Relaxed point defects in TiV3Al2O8 (R-3m)

Each is one defect in a periodic cell, named by the atoms that it adds and removes. Nearby atoms may have rearranged, and its site needn't be the most stable one. Unless it was free, the lattice is the bulk crystal's, which may come from another functional.

One O vacancy (Al12O47Ti6V18, net moment 10.5 μB), relaxed in r2SCAN:
83
Lattice="-8.7548 5.0546 -0.0521 5.8502 6.7147 4.8147 2.89 8.4238 -4.8147" pbc="T T T"
Ti 2.905 8.415 -4.663
Al -2.911 11.773 -4.274
O -2.925 10.102 -3.681
O -4.367 12.614 -3.666
O -1.471 12.62 -3.681
O 1.403 7.56 -3.639
O 0.047 10.065 -3.604
O 2.895 10.143 -3.639
V 2.884 6.798 -2.393
V 1.59 9.174 -2.362
V 4.295 9.242 -2.393
V -4.403 9.267 -2.446
V -1.457 9.278 -2.425
V -0.024 11.762 -2.425
V -1.487 14.318 -2.446
O -0.022 3.373 -1.19
O -4.424 5.889 -1.208
O -1.454 5.898 -1.193
O 1.447 5.867 -1.203
O -5.87 8.411 -1.209
O -2.912 8.418 -1.234
O 0.022 8.421 -1.203
O 1.458 10.908 -1.203
O -4.412 10.967 -1.223
O -1.497 10.957 -1.2
O 4.383 10.952 -1.203
O 2.906 13.448 -1.193
O -2.963 13.476 -1.223
O -0.006 13.452 -1.234
O 5.808 13.471 -1.19
O -1.478 16.017 -1.209
O 1.428 16.026 -1.208
Al -5.881 6.734 -0.607
Al 0.006 6.74 -0.611
Al -2.957 11.799 -0.617
Al 2.906 11.764 -0.611
Al -0.032 16.865 -0.607
Ti -2.927 5.054 -0.056
Ti 2.9 15.146 -0.056
Ti 2.915 5.043 0.021
Ti -0.019 10.103 0.001
Ti 5.83 10.093 0.021
Al 2.908 8.413 0.38
Al -2.904 8.399 0.535
Al 0.014 13.454 0.535
Al -0.012 3.396 0.576
Al 5.793 13.451 0.576
O -2.915 6.725 1.123
O 2.916 6.752 1.12
O -1.459 9.232 1.143
O 1.477 9.239 1.135
O 4.351 9.237 1.12
O -4.353 9.251 1.123
O 0.015 11.785 1.143
O -1.448 14.283 1.123
O 1.459 14.3 1.123
O -1.473 4.214 1.169
O 1.444 4.214 1.166
O 0.001 6.742 1.16
O -5.871 6.753 1.169
O -2.946 11.793 1.157
O 2.902 11.766 1.16
O 5.813 11.781 1.166
O 4.354 14.307 1.169
O -0.044 16.847 1.169
V 2.934 3.391 2.398
V -1.445 5.903 2.387
V 1.469 5.907 2.386
V 4.355 5.873 2.399
V 0.029 8.411 2.377
V 5.831 8.431 2.399
V -1.46 10.935 2.37
V 1.47 10.907 2.377
V 4.359 10.913 2.386
V 7.271 10.902 2.398
V 2.906 13.439 2.387
O 1.498 7.573 3.643
O -2.927 10.138 3.646
O 0.019 10.081 3.59
O 2.931 10.055 3.643
O -1.503 12.604 3.646
O 4.44 7.529 3.663
Al 2.97 8.378 4.241
